Relaxed structures from a DFT study of TiZn3 (Pm-3m)

They can include metastable forms and reference structures, such as a clean host or a free molecule. Learned potentials proposed many of the starting structures, and made any amorphous part.

A crystal (TiZn3), relaxed in rev-vdW-DF2:
{"group": "Pm-3m", "cell": {"a": 3.898}, "sites": [["Ti", "1a", 0, 0, 0], ["Zn", "3c", 0, 0.5, 0.5]]}
